Relaxed surfaces of Pd8Zn2P (C2/m)

Miller indices refer to the conventional cell with roughly a = 15.3 Å, b = 4.1 Å, c = 5.4 Å, beta = 106.5°. A slab's termination, or an adsorbate's site, needn't be the most stable one. Unless it was free, the lattice is the bulk crystal's, which may come from another functional.

A (20-1) slab (2 P, 16 Pd and 4 Zn atoms), relaxed in RPBE:
22
Lattice="4.2284 0 0 2.1142 8.0408 0 0 0 23.0292" pbc="T T F"
Pd 2.114 4.483 7.186
Zn 2.114 1.711 7.314
Pd 4.228 6.4 7.782
Pd 4.228 0.204 8.006
Pd 4.228 2.968 8.183
P 2.114 5.98 8.912
Pd 2.114 0.927 9.769
Pd 2.114 3.809 9.947
Pd 4.228 5.603 10.402
Zn 4.228 2.2 10.703
Pd 2.114 7.433 10.739
Pd 2.114 2.239 12.29
Zn 4.228 7.471 12.326
Pd 4.228 4.069 12.627
Pd 2.114 5.863 13.082
Pd 4.228 0.704 13.26
P 2.114 3.691 14.117
Pd 4.228 6.704 14.847
Pd 2.114 1.427 15.024
Pd 4.228 3.272 15.247
Zn 2.114 7.961 15.715
Pd 2.114 5.189 15.843

A (20-1) slab with H added as an adsorbate (1 H, 4 P, 32 Pd and 8 Zn atoms), relaxed in RPBE with the first 26 atoms held:
45
Lattice="2.1142 8.0408 0 -8.4568 0 0 0 0 23.0292" pbc="T T F"
Pd -6.343 4.483 5.936
Pd -2.114 4.483 5.936
Zn -6.343 1.711 6.064
Zn -2.114 1.711 6.064
Pd -4.228 6.4 6.532
Pd 0 6.4 6.532
Pd -4.228 0.204 6.756
Pd 0 0.204 6.756
Pd -4.228 2.968 6.933
Pd 0 2.968 6.933
P -6.343 5.98 7.662
P -2.114 5.98 7.662
Pd -6.343 0.927 8.519
Pd -2.114 0.927 8.519
Pd -6.343 3.809 8.697
Pd -2.114 3.809 8.697
Pd -4.228 5.603 9.152
Pd 0 5.603 9.152
Zn -4.228 2.2 9.453
Zn 0 2.2 9.453
Pd -6.343 7.433 9.489
Pd -2.114 7.433 9.489
Pd -6.343 2.239 11.04
Pd -2.114 2.239 11.04
Zn -4.228 7.471 11.076
Zn 0 7.471 11.076
Pd -4.215 4.055 11.383
Pd -0.024 4.053 11.378
Pd -6.343 5.839 11.82
Pd -2.119 5.885 11.841
Pd -4.21 0.695 12.004
Pd -0.015 0.704 12.043
P -2.149 3.738 12.836
P -6.311 3.698 12.878
Pd -4.24 6.624 13.636
Pd 0.024 6.905 13.601
Pd -6.273 1.422 13.749
Pd -2.186 1.578 13.809
Pd 0.046 3.23 14.013
Pd -4.253 3.517 14.075
Zn -8.402 0.029 14.51
Zn -2.154 7.952 14.484
Pd -6.513 5.25 14.607
Pd -1.917 5.206 14.602
H 0.019 5.235 14.692

A (20-1) slab with OH added as an adsorbate (1 H, 1 O, 4 P, 32 Pd and 8 Zn atoms), relaxed in RPBE with the first 26 atoms held:
46
Lattice="2.1142 8.0408 0 -8.4568 0 0 0 0 23.0292" pbc="T T F"
Pd -6.343 4.483 5.936
Pd -2.114 4.483 5.936
Zn -6.343 1.711 6.064
Zn -2.114 1.711 6.064
Pd -4.228 6.4 6.532
Pd 0 6.4 6.532
Pd -4.228 0.204 6.756
Pd 0 0.204 6.756
Pd -4.228 2.968 6.933
Pd 0 2.968 6.933
P -6.343 5.98 7.662
P -2.114 5.98 7.662
Pd -6.343 0.927 8.519
Pd -2.114 0.927 8.519
Pd -6.343 3.809 8.697
Pd -2.114 3.809 8.697
Pd -4.228 5.603 9.152
Pd 0 5.603 9.152
Zn -4.228 2.2 9.453
Zn 0 2.2 9.453
Pd -6.343 7.433 9.489
Pd -2.114 7.433 9.489
Pd -6.343 2.239 11.04
Pd -2.114 2.239 11.04
Zn -4.228 7.471 11.076
Zn 0 7.471 11.076
Pd -4.234 4.065 11.396
Pd 0.013 4.056 11.373
Pd -2.107 5.82 11.786
Pd -6.343 5.856 11.814
Pd -0.002 0.704 11.992
Pd -4.228 0.611 12.133
P -6.327 3.692 12.855
P -2.138 3.693 12.902
Pd -4.205 6.715 13.526
Pd -0.021 6.708 13.531
Pd -6.395 1.425 13.769
Pd -2.069 1.435 13.769
Pd -4.253 3.19 14.008
Pd 0.02 3.298 13.996
Zn -6.348 7.912 14.435
Pd -6.325 5.201 14.567
Pd -2.129 5.191 14.588
Zn -4.214 0.09 14.693
O -2.153 6.808 16.155
H -3.011 6.802 16.612

A (20-1) slab (4 P, 32 Pd and 8 Zn atoms), relaxed in RPBE with the first 26 atoms held:
44
Lattice="2.1142 8.0408 0 -8.4568 0 0 0 0 23.0292" pbc="T T F"
Pd -6.343 4.483 5.936
Pd -2.114 4.483 5.936
Zn -6.343 1.711 6.064
Zn -2.114 1.711 6.064
Pd -4.228 6.4 6.532
Pd 0 6.4 6.532
Pd -4.228 0.204 6.756
Pd 0 0.204 6.756
Pd -4.228 2.968 6.933
Pd 0 2.968 6.933
P -6.343 5.98 7.662
P -2.114 5.98 7.662
Pd -6.343 0.927 8.519
Pd -2.114 0.927 8.519
Pd -6.343 3.809 8.697
Pd -2.114 3.809 8.697
Pd -4.228 5.603 9.152
Pd 0 5.603 9.152
Zn -4.228 2.2 9.453
Zn 0 2.2 9.453
Pd -6.343 7.433 9.489
Pd -2.114 7.433 9.489
Pd -6.343 2.239 11.04
Pd -2.114 2.239 11.04
Zn -4.228 7.471 11.076
Zn 0 7.471 11.076
Pd -4.232 4.071 11.377
Pd 0.004 4.067 11.377
Pd -6.344 5.874 11.847
Pd -2.114 5.862 11.831
Pd -4.229 0.697 12.015
Pd 0 0.707 12.012
P -6.349 3.696 12.865
P -2.114 3.696 12.867
Pd -4.224 6.725 13.602
Pd -0.009 6.711 13.608
Pd -6.35 1.441 13.775
Pd -2.109 1.43 13.773
Pd -4.227 3.274 13.994
Pd -0.007 3.298 13.999
Zn -6.345 7.961 14.47
Zn -2.116 7.993 14.486
Pd -6.335 5.195 14.594
Pd -2.127 5.206 14.585

A (001) slab (2 P, 16 Pd and 4 Zn atoms), relaxed in RPBE:
22
Lattice="4.2284 0 0 2.1142 7.7768 0 0 0 23.9516" pbc="T T F"
Pd 4.228 2.617 7.276
Zn 4.228 5.794 7.94
Pd 2.114 4.248 8.074
Pd 2.114 0.835 8.212
Pd 2.114 6.893 8.978
P 4.228 1.484 9.244
Pd 4.228 3.809 9.8
Pd 2.114 2.222 10.622
Pd 4.228 6.552 10.807
Zn 2.114 4.901 10.893
Pd 4.228 0.628 11.416
Pd 4.228 4.389 12.535
Zn 2.114 0.115 13.059
Pd 2.114 6.241 13.145
Pd 2.114 2.795 13.329
Pd 4.228 1.207 14.152
P 4.228 3.532 14.708
Pd 4.228 5.9 14.973
Pd 2.114 4.181 15.739
Pd 2.114 0.769 15.877
Zn 2.114 6.999 16.011
Pd 4.228 2.4 16.675

A (001) slab with H added as an adsorbate (1 H, 4 P, 32 Pd and 8 Zn atoms), relaxed in RPBE with the first 30 atoms held:
45
Lattice="2.1142 7.7768 0 -8.4568 0 0 0 0 23.9516" pbc="T T F"
Pd -4.228 2.617 6.026
Pd 0 2.617 6.026
Zn -4.228 5.794 6.69
Zn 0 5.794 6.69
Pd -6.343 4.248 6.824
Pd -2.114 4.248 6.824
Pd -6.343 0.835 6.962
Pd -2.114 0.835 6.962
Pd -6.343 6.893 7.728
Pd -2.114 6.893 7.728
P -4.228 1.484 7.994
P 0 1.484 7.994
Pd -4.228 3.809 8.55
Pd 0 3.809 8.55
Pd -6.343 2.222 9.372
Pd -2.114 2.222 9.372
Zn -6.343 4.901 9.643
Zn -2.114 4.901 9.643
Pd -4.228 6.552 9.557
Pd 0 6.552 9.557
Pd -4.228 0.628 10.166
Pd 0 0.628 10.166
Pd -4.228 4.389 11.285
Pd 0 4.389 11.285
Zn -6.343 0.115 11.809
Zn -2.114 0.115 11.809
Pd -6.343 6.241 11.895
Pd -2.114 6.241 11.895
Pd -6.343 2.795 12.079
Pd -2.114 2.795 12.079
Pd -4.214 1.187 12.92
Pd -0.015 1.199 12.921
P -4.255 3.509 13.444
P 0.047 3.524 13.441
Pd -4.2 5.863 13.731
Pd -0.025 5.902 13.716
Pd -6.346 4.178 14.495
Pd -6.344 0.752 14.619
Pd -2.104 4.1 14.552
Pd -2.116 0.74 14.748
Zn -6.335 6.958 14.742
Zn -2.121 6.969 14.788
Pd -4.252 2.41 15.436
Pd 0.012 2.415 15.448
H -1.865 2.422 15.511

A (001) slab with OH added as an adsorbate (1 H, 1 O, 4 P, 32 Pd and 8 Zn atoms), relaxed in RPBE with the first 30 atoms held:
46
Lattice="2.1142 7.7768 0 -8.4568 0 0 0 0 23.9516" pbc="T T F"
Pd -4.228 2.617 6.026
Pd 0 2.617 6.026
Zn -4.228 5.794 6.69
Zn 0 5.794 6.69
Pd -6.343 4.248 6.824
Pd -2.114 4.248 6.824
Pd -6.343 0.835 6.962
Pd -2.114 0.835 6.962
Pd -6.343 6.893 7.728
Pd -2.114 6.893 7.728
P -4.228 1.484 7.994
P 0 1.484 7.994
Pd -4.228 3.809 8.55
Pd 0 3.809 8.55
Pd -6.343 2.222 9.372
Pd -2.114 2.222 9.372
Zn -6.343 4.901 9.643
Zn -2.114 4.901 9.643
Pd -4.228 6.552 9.557
Pd 0 6.552 9.557
Pd -4.228 0.628 10.166
Pd 0 0.628 10.166
Pd -4.228 4.389 11.285
Pd 0 4.389 11.285
Zn -6.343 0.115 11.809
Zn -2.114 0.115 11.809
Pd -6.343 6.241 11.895
Pd -2.114 6.241 11.895
Pd -6.343 2.795 12.079
Pd -2.114 2.795 12.079
Pd -4.249 1.184 12.929
Pd 0.031 1.234 12.904
P -0.05 3.56 13.449
P -4.253 3.54 13.454
Pd -4.215 5.908 13.717
Pd -0.072 5.934 13.733
Pd -6.389 4.247 14.442
Pd -2.144 4.161 14.515
Pd -2.093 0.841 14.57
Pd -6.425 0.733 14.677
Zn -6.392 6.984 14.715
Zn -2.091 6.903 14.986
Pd -4.296 2.434 15.407
Pd -0.009 2.477 15.434
O -4.789 0.418 16.435
H -5.29 0.187 17.235

A (001) slab with OH added as an adsorbate (1 H, 1 O, 4 P, 32 Pd and 8 Zn atoms), relaxed in RPBE with the first 30 atoms held:
46
Lattice="2.1142 7.7768 0 -8.4568 0 0 0 0 23.9516" pbc="T T F"
Pd -4.228 2.617 6.026
Pd 0 2.617 6.026
Zn -4.228 5.794 6.69
Zn 0 5.794 6.69
Pd -6.343 4.248 6.824
Pd -2.114 4.248 6.824
Pd -6.343 0.835 6.962
Pd -2.114 0.835 6.962
Pd -6.343 6.893 7.728
Pd -2.114 6.893 7.728
P -4.228 1.484 7.994
P 0 1.484 7.994
Pd -4.228 3.809 8.55
Pd 0 3.809 8.55
Pd -6.343 2.222 9.372
Pd -2.114 2.222 9.372
Zn -6.343 4.901 9.643
Zn -2.114 4.901 9.643
Pd -4.228 6.552 9.557
Pd 0 6.552 9.557
Pd -4.228 0.628 10.166
Pd 0 0.628 10.166
Pd -4.228 4.389 11.285
Pd 0 4.389 11.285
Zn -6.343 0.115 11.809
Zn -2.114 0.115 11.809
Pd -6.343 6.241 11.895
Pd -2.114 6.241 11.895
Pd -6.343 2.795 12.079
Pd -2.114 2.795 12.079
Pd 0.006 1.187 12.917
Pd -4.238 1.26 12.861
P 0.01 3.542 13.484
P -4.236 3.585 13.459
Pd 0.073 5.923 13.738
Pd -4.29 5.956 13.746
Pd -2.112 4.255 14.444
Pd -2.166 0.8 14.529
Pd -6.33 4.174 14.519
Pd -6.279 0.862 14.574
Zn -2.114 7.006 14.681
Zn -6.341 7.001 15.07
Pd -0.039 2.353 15.418
Pd -4.169 2.473 15.426
O 0.062 0.455 16.67
H -7.565 0.396 17.176

A (001) slab with OH added as an adsorbate (1 H, 1 O, 4 P, 32 Pd and 8 Zn atoms), relaxed in RPBE with the first 30 atoms held:
46
Lattice="2.1142 7.7768 0 -8.4568 0 0 0 0 23.9516" pbc="T T F"
Pd -4.228 2.617 6.026
Pd 0 2.617 6.026
Zn -4.228 5.794 6.69
Zn 0 5.794 6.69
Pd -6.343 4.248 6.824
Pd -2.114 4.248 6.824
Pd -6.343 0.835 6.962
Pd -2.114 0.835 6.962
Pd -6.343 6.893 7.728
Pd -2.114 6.893 7.728
P -4.228 1.484 7.994
P 0 1.484 7.994
Pd -4.228 3.809 8.55
Pd 0 3.809 8.55
Pd -6.343 2.222 9.372
Pd -2.114 2.222 9.372
Zn -6.343 4.901 9.643
Zn -2.114 4.901 9.643
Pd -4.228 6.552 9.557
Pd 0 6.552 9.557
Pd -4.228 0.628 10.166
Pd 0 0.628 10.166
Pd -4.228 4.389 11.285
Pd 0 4.389 11.285
Zn -6.343 0.115 11.809
Zn -2.114 0.115 11.809
Pd -6.343 6.241 11.895
Pd -2.114 6.241 11.895
Pd -6.343 2.795 12.079
Pd -2.114 2.795 12.079
Pd -4.202 1.215 12.957
Pd -0.032 1.185 12.966
P 0.047 3.506 13.434
P -4.257 3.544 13.451
Pd -4.279 5.928 13.71
Pd 0.052 5.88 13.692
Pd -2.125 4.318 14.365
Pd -6.331 4.083 14.553
Pd -6.347 0.876 14.663
Zn -2.163 6.977 14.721
Pd -2.118 0.575 14.831
Zn -6.307 6.953 14.803
Pd -4.074 2.527 15.472
Pd -0.173 2.533 15.464
O -2.13 2.022 16.622
H -2.13 1.44 17.403

A (001) slab (4 P, 32 Pd and 8 Zn atoms), relaxed in RPBE with the first 30 atoms held:
44
Lattice="2.1142 7.7768 0 -8.4568 0 0 0 0 23.9516" pbc="T T F"
Pd -4.228 2.617 6.026
Pd 0 2.617 6.026
Zn -4.228 5.794 6.69
Zn 0 5.794 6.69
Pd -6.343 4.248 6.824
Pd -2.114 4.248 6.824
Pd -6.343 0.835 6.962
Pd -2.114 0.835 6.962
Pd -6.343 6.893 7.728
Pd -2.114 6.893 7.728
P -4.228 1.484 7.994
P 0 1.484 7.994
Pd -4.228 3.809 8.55
Pd 0 3.809 8.55
Pd -6.343 2.222 9.372
Pd -2.114 2.222 9.372
Zn -6.343 4.901 9.643
Zn -2.114 4.901 9.643
Pd -4.228 6.552 9.557
Pd 0 6.552 9.557
Pd -4.228 0.628 10.166
Pd 0 0.628 10.166
Pd -4.228 4.389 11.285
Pd 0 4.389 11.285
Zn -6.343 0.115 11.809
Zn -2.114 0.115 11.809
Pd -6.343 6.241 11.895
Pd -2.114 6.241 11.895
Pd -6.343 2.795 12.079
Pd -2.114 2.795 12.079
Pd -4.23 1.201 12.912
Pd -0.001 1.201 12.91
P -4.233 3.53 13.459
P -0.008 3.529 13.455
Pd -4.234 5.901 13.724
Pd -0.001 5.902 13.723
Pd -6.348 4.176 14.488
Pd -2.119 4.184 14.488
Pd -6.349 0.764 14.652
Pd -2.114 0.76 14.651
Zn -6.344 6.992 14.766
Zn -2.118 6.993 14.771
Pd -4.23 2.397 15.426
Pd -0.01 2.4 15.426

A (010) slab (4 P, 32 Pd and 8 Zn atoms), relaxed in RPBE with the first 22 atoms held:
44
Lattice="5.494 0 0 0.7601 14.8156 0 0 0 20.6226" pbc="T T F"
Pd 4.13 0.267 9.254
Zn 3.145 2.709 9.254
Pd 0.6 3.176 9.254
Pd 4.037 5.267 9.254
Pd 1.273 5.919 9.254
P 3.127 7.408 9.254
Pd 4.981 8.896 9.254
Pd 2.217 9.548 9.254
Pd 5.654 11.639 9.254
Zn 3.109 12.106 9.254
Pd 2.124 14.549 9.254
P 0 0 11.368
Pd 1.854 1.489 11.368
Pd 4.584 2.14 11.368
Pd 2.527 4.231 11.368
Zn 5.476 4.698 11.368
Pd 4.491 7.141 11.368
Pd 1.763 7.675 11.368
Zn 0.778 10.117 11.368
Pd 3.727 10.584 11.368
Pd 1.67 12.675 11.368
Pd 4.4 13.327 11.368
Pd 4.532 2.109 7.073
Zn 5.451 4.617 7.125
Zn 0.803 10.198 7.125
Pd 1.723 12.706 7.073
Pd 1.819 1.461 7.178
Pd 2.574 4.226 7.17
Pd 4.496 7.081 7.241
Pd 1.758 7.734 7.241
Pd 3.68 10.59 7.17
Pd 4.435 13.354 7.178
P 0 0 7.333
P 3.127 7.408 13.29
Pd 4.125 0.326 13.382
Pd 1.308 5.946 13.445
Pd 4.946 8.869 13.445
Pd 2.129 14.489 13.382
Zn 3.17 2.791 13.497
Pd 0.553 3.182 13.453
Pd 4.089 5.298 13.549
Pd 2.165 9.517 13.549
Pd 5.701 11.633 13.453
Zn 3.084 12.025 13.497

A (010) slab (4 P, 32 Pd and 8 Zn atoms), relaxed in RPBE with the first 22 atoms held:
44
Lattice="5.494 0 0 0.7601 14.8156 0 0 0 20.6226" pbc="T T F"
Pd 4.532 2.109 5.823
Pd 1.723 12.706 5.823
Pd 1.819 1.461 5.928
Pd 2.574 4.226 5.92
Zn 5.451 4.617 5.875
Zn 0.803 10.198 5.875
Pd 3.68 10.59 5.92
Pd 4.435 13.354 5.928
Pd 4.496 7.081 5.991
Pd 1.758 7.734 5.991
P 0 0 6.083
Pd 4.13 0.267 8.004
Zn 3.145 2.709 8.004
Pd 0.6 3.176 8.004
Pd 4.037 5.267 8.004
Pd 1.273 5.919 8.004
P 3.127 7.408 8.004
Pd 4.981 8.896 8.004
Pd 2.217 9.548 8.004
Pd 5.654 11.639 8.004
Zn 3.109 12.106 8.004
Pd 2.124 14.549 8.004
P 0 0 10.118
Pd 1.863 1.536 10.144
Pd 4.601 2.168 10.09
Pd 4.503 7.097 10.071
Pd 1.751 7.719 10.071
Pd 1.653 12.648 10.09
Pd 4.391 13.28 10.144
Pd 2.573 4.292 10.176
Zn 5.49 4.684 10.151
Zn 0.764 10.131 10.151
Pd 3.682 10.523 10.176
P 3.127 7.408 11.99
Pd 4.122 0.346 12.096
Pd 2.132 14.469 12.096
Pd 0.563 3.199 12.221
Pd 1.296 5.998 12.181
Pd 4.958 8.818 12.181
Pd 5.691 11.616 12.221
Zn 3.205 2.809 12.254
Pd 4.099 5.328 12.341
Pd 2.155 9.488 12.341
Zn 3.049 12.007 12.254

A (010) slab with H added as an adsorbate (1 H, 4 P, 32 Pd and 8 Zn atoms), relaxed in RPBE with the first 22 atoms held:
45
Lattice="5.494 0 0 0.7601 14.8156 0 0 0 20.6226" pbc="T T F"
Pd 4.532 2.109 5.823
Pd 1.723 12.706 5.823
Pd 1.819 1.461 5.928
Pd 2.574 4.226 5.92
Zn 5.451 4.617 5.875
Zn 0.803 10.198 5.875
Pd 3.68 10.59 5.92
Pd 4.435 13.354 5.928
Pd 4.496 7.081 5.991
Pd 1.758 7.734 5.991
P 0 0 6.083
Pd 4.13 0.267 8.004
Zn 3.145 2.709 8.004
Pd 0.6 3.176 8.004
Pd 4.037 5.267 8.004
Pd 1.273 5.919 8.004
P 3.127 7.408 8.004
Pd 4.981 8.896 8.004
Pd 2.217 9.548 8.004
Pd 5.654 11.639 8.004
Zn 3.109 12.106 8.004
Pd 2.124 14.549 8.004
P 0.013 0.024 9.925
Pd 1.674 1.658 10.143
Pd 4.49 7.041 10.061
Pd 1.735 7.754 10.085
Zn 0.856 10.252 10.15
Pd 4.625 13.196 10.142
Pd 4.416 2.066 10.189
Pd 2.582 4.328 10.202
Zn 5.455 4.581 10.166
Pd 3.734 10.54 10.172
Pd 1.869 12.814 10.258
P 3.138 7.41 11.974
Pd 3.486 14.807 12.042
Pd 5.044 8.772 12.121
Pd 5.47 0.207 12.176
Pd 1.295 6.014 12.216
Zn 3.16 2.738 12.331
Pd 0.525 3.194 12.297
Pd 2.248 9.532 12.328
Pd 5.772 11.609 12.259
Zn 3.179 12.069 12.336
Pd 4.107 5.32 12.415
H 0.261 4.727 13.162

A (010) slab with H added as an adsorbate (1 H, 4 P, 32 Pd and 8 Zn atoms), relaxed in RPBE with the first 22 atoms held:
45
Lattice="5.494 0 0 0.7601 14.8156 0 0 0 20.6226" pbc="T T F"
Pd 4.532 2.109 5.823
Pd 1.723 12.706 5.823
Pd 1.819 1.461 5.928
Pd 2.574 4.226 5.92
Zn 5.451 4.617 5.875
Zn 0.803 10.198 5.875
Pd 3.68 10.59 5.92
Pd 4.435 13.354 5.928
Pd 4.496 7.081 5.991
Pd 1.758 7.734 5.991
P 0 0 6.083
Pd 4.13 0.267 8.004
Zn 3.145 2.709 8.004
Pd 0.6 3.176 8.004
Pd 4.037 5.267 8.004
Pd 1.273 5.919 8.004
P 3.127 7.408 8.004
Pd 4.981 8.896 8.004
Pd 2.217 9.548 8.004
Pd 5.654 11.639 8.004
Zn 3.109 12.106 8.004
Pd 2.124 14.549 8.004
P 5.49 0.015 9.922
Pd 1.736 1.582 10.048
Pd 4.52 7.038 10.053
Pd 1.764 7.728 10.09
Zn 0.839 10.196 10.145
Pd 4.481 2.086 10.173
Pd 2.604 4.275 10.2
Zn 5.503 4.574 10.185
Pd 3.727 10.594 10.172
Pd 1.754 12.773 10.223
Pd 4.479 13.323 10.224
P 3.174 7.392 11.984
Pd 5.077 8.744 12.12
Pd 5.233 0.053 12.189
Pd 2.495 0.189 12.222
Pd 1.359 5.928 12.163
Pd 5.708 11.582 12.237
Zn 3.273 2.757 12.349
Pd 0.627 2.989 12.313
Pd 4.161 5.274 12.338
Pd 2.275 9.529 12.318
Zn 3.104 12.118 12.32
H 1.085 1.18 12.796

A (010) slab (4 P, 32 Pd and 8 Zn atoms), relaxed in RPBE with the first 22 atoms held:
44
Lattice="5.494 0 0 0.7601 14.8156 0 0 0 20.6226" pbc="T T F"
Pd 4.532 2.109 5.823
Pd 1.723 12.706 5.823
Pd 1.819 1.461 5.928
Pd 2.574 4.226 5.92
Zn 5.451 4.617 5.875
Zn 0.803 10.198 5.875
Pd 3.68 10.59 5.92
Pd 4.435 13.354 5.928
Pd 4.496 7.081 5.991
Pd 1.758 7.734 5.991
P 0 0 6.083
Pd 4.13 0.267 8.004
Zn 3.145 2.709 8.004
Pd 0.6 3.176 8.004
Pd 4.037 5.267 8.004
Pd 1.273 5.919 8.004
P 3.127 7.408 8.004
Pd 4.981 8.896 8.004
Pd 2.217 9.548 8.004
Pd 5.654 11.639 8.004
Zn 3.109 12.106 8.004
Pd 2.124 14.549 8.004
P 5.491 0.013 9.929
Pd 1.712 1.592 10.121
Pd 4.504 7.052 10.071
Pd 1.752 7.76 10.064
Zn 0.833 10.241 10.15
Pd 4.598 13.199 10.147
Pd 4.461 2.093 10.175
Pd 2.535 4.274 10.185
Zn 5.437 4.607 10.152
Pd 3.709 10.53 10.177
Pd 1.846 12.807 10.26
P 3.13 7.38 11.983
Pd 1.196 6.065 12.144
Pd 5.006 8.779 12.139
Pd 3.407 14.73 12.088
Pd 5.394 0.23 12.179
Pd 0.541 3.196 12.243
Zn 3.15 2.631 12.315
Pd 4.002 5.247 12.333
Pd 2.213 9.497 12.331
Pd 5.752 11.603 12.256
Zn 3.145 12.023 12.343

A (010) slab with OH added as an adsorbate (1 H, 1 O, 4 P, 32 Pd and 8 Zn atoms), relaxed in RPBE with the first 22 atoms held:
46
Lattice="5.494 0 0 0.7601 14.8156 0 0 0 20.6226" pbc="T T F"
Pd 4.532 2.109 5.823
Pd 1.723 12.706 5.823
Pd 1.819 1.461 5.928
Pd 2.574 4.226 5.92
Zn 5.451 4.617 5.875
Zn 0.803 10.198 5.875
Pd 3.68 10.59 5.92
Pd 4.435 13.354 5.928
Pd 4.496 7.081 5.991
Pd 1.758 7.734 5.991
P 0 0 6.083
Pd 4.13 0.267 8.004
Zn 3.145 2.709 8.004
Pd 0.6 3.176 8.004
Pd 4.037 5.267 8.004
Pd 1.273 5.919 8.004
P 3.127 7.408 8.004
Pd 4.981 8.896 8.004
Pd 2.217 9.548 8.004
Pd 5.654 11.639 8.004
Zn 3.109 12.106 8.004
Pd 2.124 14.549 8.004
P 0.762 14.793 9.926
Pd 4.505 7.055 10.049
Pd 1.716 1.586 10.137
Zn 5.445 4.587 10.145
Pd 1.746 7.766 10.072
Pd 4.506 13.249 10.136
Pd 4.466 2.039 10.227
Pd 2.562 4.285 10.172
Zn 0.762 10.181 10.156
Pd 1.741 12.686 10.158
Pd 3.645 10.568 10.252
P 3.118 7.398 11.957
Pd 3.121 0.258 12.134
Pd 1.282 5.991 12.141
Pd 0.524 3.191 12.249
Pd 5.023 8.716 12.152
Pd 5.548 11.567 12.238
Pd 1.117 14.718 12.156
Zn 3.15 2.867 12.336
Pd 4.092 5.333 12.337
Zn 3.139 12.512 12.348
Pd 2.218 9.41 12.431
O 1.972 11.377 13.542
H 1.93 11.408 14.511
